Relaxed surfaces of Sr2Bi2S5 (Pnma)

Miller indices refer to the conventional cell with roughly a = 19.7 Å, b = 4.1 Å, c = 11.3 Å. A slab's termination, or an adsorbate's site, needn't be the most stable one. Unless it was free, the lattice is the bulk crystal's, which may come from another functional.

A (100) slab (8 Bi, 20 S and 8 Sr atoms), relaxed in r2SCAN+rVV10:
36
Lattice="4.1078 0 0 0 11.0557 0 0 0 35.5981" pbc="T T F"
S 3.081 5.551 7.562
Sr 1.027 7.312 8.485
S 1.027 2.429 8.767
Bi 3.081 3.956 9.505
S 3.081 9.163 9.77
Sr 1.027 0.14 10.704
S 1.027 6.033 11.068
Bi 3.081 7.696 11.978
S 3.081 1.709 12.192
S 1.027 9.413 13.097
Bi 1.027 3.419 13.207
S 3.081 5.051 14.268
Sr 3.081 11.026 14.7
S 1.027 2.038 15.368
Bi 1.027 6.887 15.426
S 3.081 8.476 16.243
Sr 3.081 3.528 17.034
S 1.027 5.685 17.62
S 3.081 0.158 17.978
Sr 1.027 9.056 18.564
S 1.027 2.948 19.355
Bi 3.081 1.36 20.172
S 3.081 7.566 20.23
Sr 1.027 5.498 20.898
S 1.027 10.579 21.33
Bi 3.081 8.947 22.391
S 3.081 3.885 22.501
S 1.027 7.237 23.406
Bi 1.027 2.168 23.62
S 3.081 0.506 24.53
Sr 3.081 5.668 24.894
S 1.027 3.635 25.828
Bi 1.027 9.484 26.093
S 3.081 7.957 26.831
Sr 3.081 1.784 27.113
S 1.027 0.023 28.036
